Computed properties of Ag2AlTe3 (Cc)

The starting structure is a guess, made by putting other elements into a known structure and scaling its cell.

How was it computed?
We optimised the atoms and lattice with plane-wave r2SCAN in our DFT code, keeping the symmetry. We then ran the hybrid HSE06 (our DFT code) on the result. For comparison we relaxed it with PBEsol (our DFT code).

Computing times, on virtual CPUs of a shared AMD EPYC server
Method | k-points | One run
r2SCAN (our DFT code) | 5×5×5 | 1.8 min on 2 CPUs
r2SCAN (GPAW) | 5×5×5 | not given
PBEsol (our DFT code) | 5×5×5 | 2.3 min on 1 CPU
v2-sregTM (VASP) | 5×5×5 | not given
r2SCAN+SOC (our DFT code) | 5×5×5 | 2.2 min on 6 CPUs
HSE06 (our DFT code) | 5×5×5 | 93 s on 12 CPUs
HISS (our DFT code) | 5×5×5 | 97 s on 12 CPUs
One run is the wall time to compute the 12-atom cell from scratch, at fixed geometry with those k-points, plus any analysis of its bands, orbitals and charges, which differs between methods.

HSE06 tends to make a metal's bands too wide and its moments too large, so a GGA is often nearer to measurement. The density of states is a broadened average over interpolated bands, and can be 20% or more from the value at the Fermi level itself.

Where are the atoms?
The crystal is monoclinic (Cc). Its primitive cell in extended XYZ format, in Å:
12
Lattice="-3.8478 -6.7321 -0.0222 -3.8478 6.7321 -0.0222 2.4742 0 -7.1376" pbc="T T T"
Al -3.945 -1.095 -0.113
Al -2.708 1.095 -3.682
Ag -3.852 -5.594 -0.044
Ag -2.615 5.594 -3.612
Ag -2.667 -3.315 -3.61
Ag -3.904 3.315 -0.041
Te -2.631 1.032 -1.019
Te -1.394 -1.032 -4.587
Te -1.443 3.258 -4.437
Te -2.68 -3.258 -0.868
Te -6.431 -1.146 -0.9
Te -5.194 1.146 -4.468

What does the calculation predict?
Property | Method and value
Formation energy (eV/atom) | r2SCAN gives −0.270, PBEsol gives −0.158
Volume per atom (Å³) | r2SCAN gives 30.88, PBEsol gives 29.88
Bulk modulus (GPa) | PBEsol gives 51
Density of states within 0.4 eV of E_F (states/eV per atom) | r2SCAN gives 0.49, HSE06 gives 0.44, PBEsol gives 0.47
Shear modulus (GPa) | PBEsol gives 9
Debye temperature from elasticity (K) | PBEsol gives 136

It has no band gap in r2SCAN. It has none in HSE06 or HISS either.

What is known of its stability?
At 0 K, PBEsol finds no imaginary vibration at the zone centre.